Relaxed point defects in Sr2Bi2Se5 (P-3m1)

Each is one defect in a periodic cell, named by the atoms that it adds and removes. Nearby atoms may have rearranged, and its site needn't be the most stable one. Unless it was free, the lattice is the bulk crystal's, which may come from another functional.

F in place of one Se atom (Bi14FSe34Sr14, charge +1), relaxed in r2SCAN+rVV10:
63
Lattice="8.5392 7.3952 0 -2.1348 11.0927 0 0 0 16.909" pbc="T T T"
Se 2.152 3.72 0.005
Se 6.38 11.107 0.005
Sr 2.152 6.177 1.84
Sr 6.399 6.166 1.849
Sr 0 9.843 1.838
Sr 4.252 9.866 1.837
Sr 2.132 13.55 1.849
Sr 6.409 13.566 1.848
Sr 0 2.462 1.86
Se 0.009 4.93 3.691
Se 4.268 4.923 3.696
Se 2.133 8.627 3.694
Se 6.396 8.632 3.691
Se -0.004 12.313 3.695
Se 4.271 12.322 3.692
Se 6.401 16.022 3.696
Bi 2.136 3.699 5.604
Bi 0.002 7.4 5.598
Bi 4.271 7.392 5.601
Bi -2.128 11.094 5.602
Bi 2.139 11.092 5.6
Bi 6.409 11.085 5.602
Bi 4.275 14.789 5.601
Se 0.009 2.459 7.089
Se 2.143 6.161 7.082
Se 6.405 6.152 7.083
Se 0.008 9.858 7.082
Se 4.278 9.859 7.08
Se 2.154 13.545 7.083
Se 6.418 13.56 7.082
Se 4.243 4.908 9.785
Se -0.004 4.968 9.766
Se 2.122 8.632 9.808
Se 6.364 8.628 9.766
Se 0.013 12.301 9.764
Se 4.29 12.339 9.774
Se 6.385 16.047 9.778
Bi 2.212 3.738 11.187
Bi 6.334 11.144 11.174
Bi 6.398 18.401 11.175
Bi 0.043 7.361 11.299
Bi 4.275 7.46 11.301
Bi 2.08 11.07 11.292
Bi 4.276 14.788 11.347
Se 2.102 6.137 13.172
Se 6.436 6.18 13.179
Se 4.307 9.842 13.175
Se -0.007 9.913 13.177
Se 6.399 13.536 13.177
Se 2.114 13.588 13.18
F 0.001 2.464 14.24
Sr -0.011 4.794 15.026
Sr 6.522 8.696 15.03
Sr -0.112 12.408 15.032
Sr 4.279 4.962 15.068
Sr 2.135 8.625 15.056
Sr 4.243 12.32 15.065
Sr 6.421 15.995 15.07
Se 0.012 7.35 16.867
Se 4.303 7.428 16.866
Se 2.091 11.106 16.864
Se 4.265 14.789 16.889
Se 6.406 18.463 16.907

F in place of one Se atom (Bi14FSe34Sr14, charge -1), relaxed in r2SCAN+rVV10:
63
Lattice="8.5392 7.3952 0 -2.1348 11.0927 0 0 0 16.909" pbc="T T T"
Se 2.174 3.713 0.007
Se 6.369 11.125 0.007
Se 6.391 18.455 0.011
Sr 0.001 2.47 1.807
Sr 2.155 6.168 1.798
Sr 6.391 6.161 1.805
Sr 0.001 9.845 1.799
Sr 4.252 9.869 1.794
Sr 2.144 13.548 1.804
Sr 6.409 13.567 1.808
Se 6.397 8.625 3.649
Se 0.013 4.934 3.655
Se 4.278 4.918 3.667
Se 2.136 8.622 3.663
Se 0.006 12.318 3.653
Se 4.274 12.323 3.666
Se 6.401 16.016 3.661
Bi 2.15 3.691 5.577
Bi 0.01 7.383 5.582
Bi 4.291 7.391 5.58
Bi -2.131 11.082 5.567
Bi 2.136 11.094 5.578
Bi 6.414 11.095 5.572
Bi 4.285 14.792 5.579
Se 0.017 2.45 7.035
Se 4.286 9.856 7.048
Se 2.152 6.157 7.059
Se 6.429 6.152 7.06
Se 0.012 9.848 7.052
Se 6.419 13.546 7.061
Se 2.164 13.557 7.059
Se -0.015 4.912 9.713
Se 6.389 8.636 9.717
Se 0.036 12.334 9.684
Se 2.123 8.62 9.832
Se 4.305 4.935 9.854
Se 4.285 12.31 9.856
Se 6.382 16.002 9.854
Bi 6.528 11.005 11.167
Bi 0.061 0.35 11.265
Bi 1.861 3.477 11.295
Bi 4.261 7.312 11.298
Bi -0.068 7.414 11.279
Bi 2.184 11.075 11.321
Bi 4.287 14.837 11.269
Se 2.135 6.128 13.191
Se 6.438 6.24 13.214
Se -0.029 9.889 13.172
Se 4.267 9.873 13.2
Se 2.055 13.541 13.211
Se 6.451 13.531 13.224
F -0.022 2.477 14.497
Sr 0.016 4.823 15.004
Sr 4.29 4.948 14.996
Sr 2.12 8.623 14.992
Sr 6.486 8.71 15.005
Sr 4.238 12.339 15.002
Sr -0.129 12.382 14.995
Sr 6.411 16.008 15.009
Se 0.01 7.366 16.872
Se 4.286 7.422 16.863
Se 2.094 11.1 16.861
Se 4.27 14.792 16.88

F in place of one Se atom (Bi14FSe34Sr14, atomic moments summing to 0.6 μB), relaxed in r2SCAN+rVV10:
63
Lattice="8.5392 7.3952 0 -2.1348 11.0927 0 0 0 16.909" pbc="T T T"
Sr -0.001 2.468 1.823
Sr 2.151 6.171 1.808
Sr 6.396 6.164 1.819
Sr 0.001 9.843 1.808
Sr 4.253 9.869 1.806
Sr 2.137 13.549 1.817
Sr 6.41 13.563 1.82
Se 0.01 4.93 3.664
Se 4.27 4.92 3.669
Se 2.135 8.624 3.665
Se 6.396 8.63 3.661
Se -0.004 12.314 3.663
Se 4.274 12.322 3.665
Se 6.402 16.02 3.666
Bi 2.144 3.695 5.584
Bi 0.004 7.392 5.58
Bi 4.28 7.392 5.583
Bi -2.13 11.086 5.581
Bi 2.138 11.092 5.58
Bi 6.41 11.091 5.583
Bi 4.281 14.79 5.58
Se 0.014 2.454 7.057
Se 6.415 6.147 7.066
Se 2.145 6.16 7.058
Se 0.011 9.851 7.061
Se 4.279 9.859 7.061
Se 2.162 13.551 7.062
Se 6.418 13.555 7.066
Se -0.005 4.949 9.728
Se 6.364 8.62 9.722
Se 0.032 12.313 9.712
Se 2.125 8.625 9.816
Se 4.296 12.314 9.829
Se 4.236 4.907 9.858
Se 6.381 16.056 9.854
Bi 0.019 0.113 11.203
Bi 2.067 3.627 11.208
Bi 6.444 11.061 11.155
Bi -0.001 7.392 11.303
Bi 4.264 7.398 11.312
Bi 2.128 11.069 11.308
Bi 4.282 14.806 11.338
Se 2.119 6.141 13.182
Se 6.435 6.201 13.198
Se -0.013 9.888 13.174
Se 4.283 9.852 13.186
Se 6.421 13.543 13.199
Se 2.096 13.56 13.194
F -0.01 2.472 14.349
Sr 0 4.807 15.004
Sr 4.282 4.954 15.032
Sr 2.128 8.625 15.027
Sr 6.51 8.699 15.004
Sr 4.242 12.325 15.031
Sr -0.122 12.394 14.998
Sr 6.417 16.006 15.039
Se 2.161 3.713 16.902
Se 0.007 7.357 16.861
Se 4.297 7.425 16.857
Se 2.093 11.105 16.855
Se 6.377 11.113 16.903
Se 4.27 14.789 16.878
Se 6.401 18.463 16.905

F in place of one Se atom (Bi14FSe34Sr14, charge +1), relaxed in HSE06:
63
Lattice="8.5392 7.3952 0 -2.1348 11.0927 0 0 0 16.909" pbc="T T T"
Se 2.153 3.719 -0.001
Se 6.377 11.102 -0.001
Se 6.408 18.462 -0.001
Sr 2.148 6.175 1.836
Sr 6.398 6.165 1.847
Sr -0.001 9.844 1.835
Sr 4.25 9.865 1.834
Sr 2.13 13.552 1.844
Sr 6.408 13.562 1.844
Sr -0.003 2.463 1.856
Se 0.008 4.926 3.683
Se 4.265 4.923 3.685
Se 2.132 8.626 3.68
Se 6.393 8.632 3.683
Se -0.008 12.313 3.685
Se 4.268 12.321 3.68
Se 6.402 16.021 3.683
Bi 2.141 3.7 5.574
Bi 0.004 7.4 5.566
Bi 4.271 7.391 5.569
Bi -2.127 11.092 5.573
Bi 2.143 11.093 5.569
Bi 6.41 11.089 5.573
Bi 4.276 14.79 5.57
Se 0.017 2.46 7.03
Se 2.149 6.158 7.026
Se 6.411 6.152 7.027
Se 0.016 9.855 7.025
Se 4.288 9.854 7.023
Se 2.162 13.545 7.028
Se 6.426 13.563 7.026
Se 4.24 4.903 9.83
Se -0.011 4.969 9.825
Se 6.357 8.634 9.828
Se 0.01 12.304 9.824
Se 4.286 12.341 9.825
Se 6.372 16.055 9.826
Se 2.115 8.636 9.862
Bi 2.236 3.751 11.212
Bi 6.308 11.161 11.2
Bi 6.396 18.38 11.204
Bi 0.05 7.359 11.33
Bi 4.273 7.466 11.332
Bi 2.069 11.064 11.325
Bi 4.272 14.788 11.384
Se 2.094 6.144 13.183
Se 6.432 6.172 13.186
Se 4.307 9.826 13.183
Se 0.008 9.916 13.183
Se 6.397 13.546 13.185
Se 2.123 13.587 13.188
F 0.002 2.467 14.244
Sr -0.012 4.802 15.045
Sr 6.522 8.685 15.044
Sr -0.106 12.403 15.047
Sr 4.282 4.96 15.077
Sr 2.137 8.626 15.07
Sr 4.241 12.319 15.072
Sr 6.422 16.002 15.077
Se 0.008 7.354 16.865
Se 4.303 7.424 16.866
Se 2.092 11.107 16.864
Se 4.268 14.789 16.885

F in place of one Se atom (Bi14FSe34Sr14, charge -1), relaxed in HSE06:
63
Lattice="8.5392 7.3952 0 -2.1348 11.0927 0 0 0 16.909" pbc="T T T"
Se 2.176 3.717 0.021
Se 6.363 11.123 0.018
Se 6.391 18.449 0.02
Sr -0.003 2.467 1.803
Sr 2.151 6.173 1.798
Sr 6.39 6.157 1.802
Sr -0.001 9.846 1.795
Sr 4.244 9.867 1.791
Sr 2.144 13.551 1.799
Sr 6.405 13.569 1.804
Se 6.391 8.624 3.645
Se 0.005 12.319 3.648
Se 0.006 4.93 3.652
Se 4.275 4.92 3.664
Se 2.131 8.624 3.663
Se 4.271 12.323 3.659
Se 6.4 16.017 3.658
Bi 2.147 3.693 5.54
Bi 0.013 7.385 5.549
Bi 4.289 7.395 5.545
Bi -2.129 11.089 5.534
Bi 2.141 11.093 5.543
Bi 6.412 11.095 5.537
Bi 4.284 14.79 5.547
Se 0.02 2.458 6.983
Se 2.162 6.151 6.999
Se 6.436 6.158 7
Se 0.021 9.854 6.994
Se 4.294 9.854 6.996
Se 2.158 13.549 7
Se 6.429 13.542 7
Se 0.025 12.341 9.704
Se -0.032 4.89 9.758
Se 6.402 8.665 9.759
Se 4.331 4.947 9.898
Se 2.119 8.617 9.897
Se 4.288 12.3 9.919
Se 6.376 15.993 9.91
Bi 6.508 11.024 11.184
Bi 0.075 0.359 11.255
Bi 1.844 3.45 11.303
Bi 4.256 7.288 11.335
Bi -0.077 7.421 11.316
Bi 4.29 14.844 11.3
Bi 2.203 11.063 11.37
Se 2.146 6.122 13.2
Se 6.44 6.25 13.224
Se -0.029 9.887 13.177
Se 4.263 9.878 13.212
Se 2.044 13.531 13.218
Se 6.469 13.536 13.245
F -0.024 2.481 14.502
Sr 0.019 4.828 15.025
Sr 4.292 4.945 14.994
Sr 2.121 8.62 14.995
Sr 6.483 8.707 15.024
Sr 4.236 12.344 15.001
Sr -0.126 12.379 15.012
Sr 6.413 16.012 15.009
Se 0.007 7.37 16.881
Se 4.285 7.418 16.871
Se 2.096 11.1 16.869
Se 4.271 14.793 16.882

F in place of one Se atom (Bi14FSe34Sr14, atomic moments summing to 0.6 μB), relaxed in HSE06:
63
Lattice="8.5392 7.3952 0 -2.1348 11.0927 0 0 0 16.909" pbc="T T T"
Se 6.4 18.458 0.001
Sr -0.002 2.466 1.818
Sr 2.149 6.173 1.803
Sr 6.395 6.16 1.813
Sr 0 9.842 1.803
Sr 4.249 9.866 1.8
Sr 2.136 13.55 1.811
Sr 6.406 13.566 1.814
Se 0.008 4.928 3.66
Se 4.269 4.92 3.666
Se 2.133 8.623 3.663
Se 6.394 8.628 3.657
Se -0.005 12.312 3.659
Se 4.27 12.321 3.662
Se 6.402 16.019 3.664
Bi 4.279 7.391 5.549
Bi -2.128 11.089 5.55
Bi 6.41 11.091 5.549
Bi 2.144 3.696 5.552
Bi 0.007 7.392 5.551
Bi 2.143 11.092 5.55
Bi 4.28 14.788 5.552
Se 0.016 2.458 7
Se 6.419 6.15 7.009
Se 2.154 6.155 7.005
Se 0.017 9.854 7.005
Se 4.289 9.853 7.004
Se 2.161 13.547 7.01
Se 6.425 13.552 7.01
Se -0.016 4.932 9.787
Se 6.372 8.624 9.785
Se 0.02 12.324 9.768
Se 4.237 4.903 9.912
Se 2.119 8.627 9.878
Se 4.304 12.314 9.884
Se 6.369 16.059 9.908
Bi 0.023 0.087 11.215
Bi 2.096 3.642 11.222
Bi 6.416 11.074 11.176
Bi -0.007 7.398 11.334
Bi 4.253 7.391 11.346
Bi 2.138 11.064 11.345
Bi 4.284 14.808 11.374
Se 2.121 6.146 13.182
Se 6.432 6.208 13.196
Se 4.28 9.847 13.188
Se -0.005 9.89 13.171
Se 6.43 13.55 13.202
Se 2.094 13.552 13.198
F -0.01 2.477 14.358
Sr 0.002 4.815 15.019
Sr 4.284 4.953 15.031
Sr 2.13 8.625 15.032
Sr 6.507 8.697 15.02
Sr 4.242 12.326 15.031
Sr -0.117 12.391 15.015
Sr 6.417 16.009 15.039
Se 2.163 3.716 16.907
Se 0.005 7.361 16.862
Se 4.296 7.42 16.86
Se 2.093 11.105 16.857
Se 6.373 11.114 16.907
Se 4.269 14.791 16.873

As in place of one Se atom (AsBi14Se34Sr14, charge +1), relaxed in r2SCAN+rVV10:
63
Lattice="8.5392 7.3952 0 -2.1348 11.0927 0 0 0 16.909" pbc="T T T"
Se 2.158 11.116 0
Se 4.273 14.785 0.025
Sr 0.008 9.849 1.847
Sr 4.289 9.862 1.848
Sr 6.42 13.538 1.841
Sr 0.002 2.446 1.851
Sr 2.144 6.158 1.855
Sr 6.419 6.16 1.861
Sr 2.138 13.557 1.875
Se 0.006 4.929 3.688
Se 4.275 4.93 3.69
Se 2.144 8.624 3.684
Se 6.408 8.62 3.684
Se 0.004 12.315 3.685
Se 4.288 12.309 3.687
Se 6.411 16.002 3.685
Bi 2.142 3.695 5.604
Bi 0.006 7.396 5.613
Bi 4.28 7.399 5.598
Bi -2.114 11.094 5.601
Bi 2.14 11.097 5.608
Bi 6.421 11.071 5.601
Bi 4.273 14.778 5.604
Se 0.036 2.444 7.101
Se 6.434 6.148 7.056
Se 2.157 6.169 7.072
Se 0.017 9.885 7.109
Se 4.288 9.857 7.078
Se 2.12 13.549 7.097
Se 6.417 13.525 7.074
Se 4.403 5.086 9.713
Se 6.36 8.563 9.727
Se 6.334 15.819 9.709
Se 0.091 5.043 9.75
Se 2.097 8.725 9.818
Se 4.115 12.272 9.813
Se 1.606 1.539 10.692
Bi 4.235 7.504 11.207
Bi 6.632 11.027 11.22
Bi 4.221 14.631 11.248
Bi 2.276 4.202 11.329
Bi -0.055 7.471 11.283
Bi 6.002 18.125 11.337
Bi 2.192 11.113 11.459
As 0.293 2.283 12.666
Se -0.062 9.805 13.248
Se 4.33 9.927 13.168
Se 6.452 13.487 13.162
Se 6.294 6.068 13.266
Se 2.158 6.302 13.27
Se 2.163 13.599 13.255
Sr 0.044 4.937 15.028
Sr 6.411 8.571 15.035
Sr 4.238 4.909 15.14
Sr 2.148 8.69 15.094
Sr 0.036 12.285 15.058
Sr 4.306 12.357 15.071
Sr 6.397 15.967 15.071
Se 6.454 11.058 16.829
Se 2.11 3.667 16.893
Se 0.022 7.367 16.886
Se 4.292 7.409 16.896
Se -2.129 11.081 16.866

As in place of one Se atom (AsBi14Se34Sr14, charge +3), loosely relaxed in r2SCAN+rVV10:
63
Lattice="8.5392 7.3952 0 -2.1348 11.0927 0 0 0 16.909" pbc="T T T"
Se 4.277 14.804 0
Sr 2.107 6.19 1.813
Sr 4.288 9.831 1.819
Sr 2.125 13.542 1.812
Sr 6.434 13.579 1.823
Sr 0.01 2.469 1.876
Sr 6.432 6.193 1.852
Sr -0.003 9.886 1.873
Se -0.003 4.941 3.707
Se 4.215 4.912 3.734
Se 2.151 8.639 3.725
Se 4.315 12.286 3.739
Se 0.032 12.351 3.744
Se 6.402 16.013 3.726
Se 6.4 8.654 3.751
Bi 6.185 11.209 5.449
Bi 2.385 3.866 5.509
Bi 0.013 7.358 5.551
Bi 4.278 7.547 5.62
Bi 2 11.12 5.608
Bi 4.372 14.858 5.657
Bi 6.403 18.427 5.982
Se 2.193 6.201 7.065
Se 4.249 9.937 7.078
Se 2.171 13.608 7.065
Se 6.405 13.566 7.076
Se 6.369 6.107 7.191
Se 0.042 9.77 7.17
As -0.037 1.956 8.144
Se 6.66 8.743 9.617
Se -0.298 12.404 9.567
Se 4.194 4.846 9.746
Se 0.007 5.014 9.746
Se 2.147 8.576 9.778
Se 4.31 12.299 9.771
Se 6.371 16.026 9.783
Bi 2.05 3.671 11.232
Bi 4.088 7.16 11.25
Bi -0.067 7.463 11.238
Bi 6.518 11.205 11.245
Bi 2.37 10.958 11.341
Bi 4.229 14.724 11.267
Bi 6.376 18.355 11.401
Se 2.221 6.196 13.101
Se 6.407 6.179 13.132
Se 0.004 9.898 13.128
Se 4.234 9.88 13.089
Se 2.134 13.538 13.118
Se 0.002 2.481 13.166
Se 6.413 13.571 13.157
Sr 4.301 4.91 15.046
Sr 6.414 8.638 15.049
Sr 0.009 12.342 15.045
Sr 4.267 12.344 15.05
Sr 6.41 16.041 15.05
Sr 0 4.937 15.057
Sr 2.129 8.652 15.054
Se 0.004 0.017 16.893
Se 2.144 3.712 16.885
Se 0.006 7.422 16.866
Se 4.276 7.386 16.867
Se 2.142 11.092 16.888
Se 6.413 11.098 16.882

As in place of one Se atom (AsBi14Se34Sr14, charge +2, atomic moments summing to 0.6 μB), loosely relaxed in r2SCAN+rVV10:
63
Lattice="8.5392 7.3952 0 -2.1348 11.0927 0 0 0 16.909" pbc="T T T"
Se 4.285 14.782 0.005
Sr 2.101 6.172 1.818
Sr 6.436 6.172 1.845
Sr 4.287 9.838 1.844
Sr 2.156 13.514 1.843
Sr 6.433 13.535 1.849
Sr 0.01 2.459 1.883
Sr -0.012 9.872 1.867
Se 0.023 4.913 3.735
Se 4.221 4.902 3.735
Se 2.138 8.618 3.719
Se 6.396 8.62 3.737
Se 0.03 12.344 3.732
Se 6.405 15.971 3.7
Se 4.341 12.252 3.772
Bi 2.372 3.861 5.508
Bi 0.02 7.379 5.565
Bi 4.297 7.518 5.627
Bi 2.043 11.135 5.587
Bi 4.39 14.758 5.63
Bi 6.343 11.083 5.7
Bi 6.348 18.431 5.905
Se 2.197 6.194 7.069
Se 0.031 9.806 7.144
Se 4.231 9.901 7.117
Se 6.432 13.544 7.122
Se 2.179 13.595 7.067
Se 6.365 6.069 7.156
As -0.227 2.084 7.843
Se 6.696 8.816 9.494
Se -0.101 12.374 9.661
Se 4.196 4.897 9.773
Se 0.002 5.008 9.763
Se 2.098 8.6 9.783
Se 4.275 12.35 9.772
Se 6.372 16.045 9.772
Bi 2.075 3.629 11.229
Bi -0.084 7.465 11.237
Bi 6.464 11.214 11.228
Bi 4.047 7.232 11.311
Bi -2.085 11.075 11.286
Bi 2.235 11.065 11.273
Bi 4.22 14.801 11.281
Se 2.215 6.211 13.128
Se 6.4 6.181 13.137
Se -0.013 9.909 13.142
Se 4.228 9.883 13.107
Se 2.135 13.552 13.147
Se 0.002 2.488 13.168
Se 6.409 13.561 13.173
Sr 6.394 8.632 15.021
Sr 4.264 12.32 15.047
Sr 6.398 16.044 15.043
Sr 0.009 4.929 15.067
Sr 4.309 4.916 15.058
Sr 2.135 8.662 15.052
Sr 0.003 12.342 15.054
Se 2.154 3.698 16.902
Se 0 7.411 16.868
Se 4.274 7.386 16.888
Se 8.535 7.411 16.894
Se 2.138 11.086 16.901
Se 6.418 11.081 16.882

As in place of one Se atom (AsBi32Se79Sr32, charge -1), relaxed in r2SCAN+rVV10:
144
Lattice="0 0 16.909 17.0784 0 0 8.5392 14.7903 0" pbc="T T T"
Se 0.001 0.001 0.002
Se 4.264 0.003 0.009
Se 8.54 0.003 0.002
Se 12.817 0.003 0.009
Se 2.135 3.695 0.002
Se 14.946 3.696 0.002
Se 17.08 7.387 0.009
Se 14.941 11.09 0.002
Se 19.217 11.09 0.002
Sr 6.419 6.167 1.849
Sr 10.662 6.168 1.849
Sr 8.54 9.842 1.849
Sr 4.27 2.478 1.875
Sr 8.541 2.471 1.859
Sr 12.812 2.478 1.875
Sr 17.08 2.463 1.873
Sr 14.933 6.152 1.875
Sr 19.228 6.151 1.875
Sr 12.803 9.854 1.859
Sr 17.079 9.855 1.858
Sr 21.356 9.854 1.859
Sr 10.661 13.549 1.874
Sr 23.498 13.55 1.875
Sr 14.941 13.557 1.858
Sr 19.217 13.558 1.858
Se 2.138 1.226 3.696
Se 6.407 1.23 3.689
Se 10.673 1.231 3.689
Se 14.942 1.227 3.697
Se 8.541 4.929 3.695
Se 17.08 4.929 3.695
Se 4.323 4.956 3.668
Se 12.757 4.956 3.668
Se 6.409 8.62 3.695
Se 10.672 8.621 3.695
Se 14.941 8.624 3.689
Se 19.217 8.623 3.689
Se 8.54 12.26 3.668
Se 12.808 12.318 3.689
Se 17.079 12.321 3.679
Se 21.35 12.318 3.689
Bi 4.259 0.008 5.621
Bi 8.543 0.003 5.614
Bi 12.828 0.007 5.62
Bi 6.376 3.702 5.594
Bi 10.708 3.702 5.595
Bi 4.261 7.364 5.594
Bi 8.542 7.395 5.599
Bi 12.823 7.366 5.595
Bi 17.081 7.377 5.62
Bi 6.427 11.117 5.595
Bi 10.658 11.117 5.595
Bi 14.944 11.091 5.614
Bi 19.219 11.09 5.614
Bi 17.082 0.126 5.72
Bi 15.054 3.634 5.719
Bi 19.106 3.634 5.719
Se 4.271 2.448 7.107
Se 12.817 2.448 7.107
Se 8.543 2.462 7.069
Se 6.403 6.157 7.084
Se 10.683 6.158 7.084
Se 14.961 6.165 7.107
Se 19.203 6.165 7.107
Se 8.543 9.863 7.084
Se 12.813 9.858 7.067
Se 17.082 9.858 7.089
Se 21.352 9.857 7.067
Se 10.689 13.566 7.107
Se 14.948 13.556 7.09
Se 19.218 13.555 7.09
Se 23.477 13.564 7.107
As 17.081 2.464 7.295
Se 2.139 1.23 9.823
Se 6.407 1.228 9.828
Se 10.669 1.228 9.829
Se 14.937 1.23 9.822
Se 4.269 4.932 9.824
Se 8.538 4.93 9.826
Se 12.807 4.931 9.823
Se 17.077 4.937 9.822
Se 6.404 8.628 9.826
Se 10.674 8.628 9.826
Se 14.944 8.634 9.829
Se 19.21 8.635 9.829
Se 8.538 12.324 9.824
Se 12.814 12.324 9.828
Se 17.078 12.326 9.835
Se 21.341 12.324 9.829
Bi 2.136 3.697 11.301
Bi 6.405 3.693 11.304
Bi 10.673 3.693 11.304
Bi 14.942 3.697 11.302
Bi 8.54 7.393 11.307
Bi 12.811 7.396 11.305
Bi 17.079 7.397 11.307
Bi 21.346 7.397 11.305
Bi 10.677 11.092 11.304
Bi 14.944 11.092 11.314
Bi 19.214 11.092 11.314
Bi 23.48 11.091 11.305
Bi 8.539 14.787 11.302
Bi 12.811 14.787 11.307
Bi 17.078 14.788 11.313
Bi 21.345 14.787 11.307
Se 4.27 2.47 13.219
Se 8.541 2.466 13.223
Se 12.812 2.47 13.22
Se 17.08 2.468 13.217
Se 6.405 6.163 13.217
Se 10.678 6.163 13.217
Se 14.945 6.163 13.22
Se 19.217 6.163 13.219
Se 8.542 9.865 13.217
Se 12.812 9.863 13.224
Se 17.08 9.864 13.229
Se 21.349 9.863 13.223
Se 10.674 13.56 13.219
Se 14.946 13.559 13.229
Se 19.214 13.559 13.23
Se 23.487 13.56 13.22
Sr 2.137 1.232 15.066
Sr 6.401 1.232 15.068
Sr 10.68 1.232 15.069
Sr 14.945 1.232 15.066
Sr 4.271 4.93 15.066
Sr 8.542 4.928 15.061
Sr 12.81 4.93 15.066
Sr 17.081 4.931 15.066
Sr 6.404 8.629 15.061
Sr 10.678 8.628 15.061
Sr 14.948 8.624 15.069
Sr 19.212 8.624 15.068
Sr 8.541 12.325 15.066
Sr 12.808 12.33 15.068
Sr 17.079 12.326 15.071
Sr 21.352 12.329 15.069
Se 6.406 3.695 16.904
Se 10.676 3.695 16.905
Se 4.27 7.395 16.904
Se 8.541 7.394 16.884
Se 12.812 7.394 16.904
Se 6.405 11.093 16.905
Se 10.676 11.092 16.904

As in place of one Se atom (AsBi32Se79Sr32, atomic moments summing to 0.6 μB), relaxed in r2SCAN+rVV10:
144
Lattice="0 0 16.909 17.0784 0 0 8.5392 14.7903 0" pbc="T T T"
Se 4.266 0.003 0.016
Se 8.538 0 0.005
Se 12.811 0.004 0.014
Se 17.077 0.006 0.014
Se 6.406 3.698 0.01
Se 10.669 3.699 0.01
Se 14.945 3.698 0.012
Se 19.209 3.698 0.013
Se 8.538 7.398 0.006
Se 12.807 7.401 0.009
Se 17.078 7.393 0.014
Se 21.347 7.4 0.01
Se 10.676 11.092 0.011
Se 14.944 11.094 0.006
Se 19.211 11.095 0.005
Se 23.479 11.093 0.011
Sr 4.264 2.475 1.879
Sr 8.538 2.465 1.866
Sr 12.812 2.476 1.877
Sr 17.077 2.468 1.894
Sr 6.405 6.164 1.862
Sr 10.672 6.166 1.863
Sr 14.936 6.156 1.877
Sr 19.219 6.156 1.878
Sr 8.539 9.862 1.864
Sr 12.809 9.862 1.867
Sr 17.079 9.859 1.862
Sr 21.347 9.862 1.866
Sr 10.663 13.558 1.879
Sr 14.942 13.559 1.863
Sr 19.215 13.559 1.862
Sr 23.492 13.559 1.879
Se 2.141 1.227 3.722
Se 6.402 1.228 3.707
Se 10.675 1.228 3.706
Se 14.936 1.229 3.721
Se 4.299 4.945 3.699
Se 8.539 4.93 3.704
Se 12.779 4.944 3.697
Se 17.078 4.94 3.72
Se 6.406 8.625 3.704
Se 10.671 8.626 3.703
Se 14.948 8.627 3.707
Se 19.211 8.627 3.707
Se 8.538 12.294 3.7
Se 12.81 12.327 3.708
Se 17.079 12.323 3.7
Se 21.346 12.326 3.708
Bi 4.259 0.013 5.613
Bi 8.537 0.007 5.621
Bi 12.817 0.011 5.613
Bi 6.396 3.708 5.609
Bi 10.68 3.708 5.608
Bi 4.27 7.393 5.611
Bi 8.538 7.399 5.621
Bi 12.805 7.392 5.611
Bi 17.076 7.392 5.614
Bi 6.411 11.101 5.612
Bi 10.664 11.099 5.611
Bi 14.939 11.098 5.622
Bi 19.214 11.097 5.621
Bi 17.079 0.046 5.735
Bi 14.98 3.685 5.731
Bi 19.175 3.689 5.731
Se 4.278 2.467 7.117
Se 8.536 2.471 7.09
Se 12.795 2.466 7.117
Se 6.401 6.166 7.096
Se 10.672 6.165 7.096
Se 14.937 6.183 7.12
Se 19.213 6.182 7.122
Se 8.536 9.865 7.096
Se 12.803 9.863 7.093
Se 17.074 9.866 7.098
Se 21.347 9.863 7.093
Se 10.681 13.552 7.12
Se 14.94 13.563 7.097
Se 19.21 13.563 7.096
Se 23.47 13.553 7.12
As 17.077 2.474 7.218
Se 2.118 1.243 9.819
Se 6.407 1.235 9.833
Se 10.673 1.235 9.833
Se 14.961 1.242 9.82
Se 4.276 4.931 9.836
Se 8.54 4.933 9.836
Se 12.805 4.931 9.836
Se 17.079 4.904 9.815
Se 6.409 8.626 9.835
Se 10.672 8.625 9.836
Se 14.942 8.625 9.829
Se 19.216 8.625 9.828
Se 8.541 12.321 9.836
Se 12.808 12.322 9.829
Se 17.079 12.324 9.827
Se 21.351 12.323 9.83
Bi 2.138 3.697 11.315
Bi 6.408 3.7 11.316
Bi 10.67 3.7 11.316
Bi 14.94 3.696 11.315
Bi 4.274 7.394 11.315
Bi 8.538 7.395 11.32
Bi 12.803 7.393 11.316
Bi 17.078 7.395 11.294
Bi 6.405 11.088 11.316
Bi 10.672 11.087 11.316
Bi 14.944 11.091 11.305
Bi 19.212 11.091 11.304
Bi 8.538 14.785 11.316
Bi 12.811 14.786 11.297
Bi 17.078 14.788 11.307
Bi 21.345 14.787 11.3
Se 4.265 2.466 13.223
Se 8.537 2.465 13.228
Se 12.809 2.467 13.223
Se 17.077 2.469 13.224
Se 6.399 6.168 13.231
Se 10.672 6.168 13.23
Se 14.945 6.166 13.221
Se 19.207 6.166 13.221
Se 8.536 9.868 13.23
Se 12.809 9.866 13.226
Se 17.077 9.855 13.217
Se 21.342 9.868 13.226
Se 10.672 13.565 13.223
Se 14.934 13.566 13.219
Se 19.219 13.566 13.219
Se 23.481 13.565 13.223
Sr 2.132 1.235 15.077
Sr 6.399 1.236 15.074
Sr 10.676 1.237 15.073
Sr 14.944 1.236 15.075
Sr 4.266 4.931 15.076
Sr 8.537 4.932 15.073
Sr 12.807 4.933 15.076
Sr 17.077 4.93 15.075
Sr 6.401 8.632 15.073
Sr 10.673 8.632 15.073
Sr 14.942 8.625 15.072
Sr 19.212 8.625 15.072
Sr 8.538 12.33 15.078
Sr 12.804 12.33 15.073
Sr 17.077 12.326 15.062
Sr 21.351 12.33 15.073
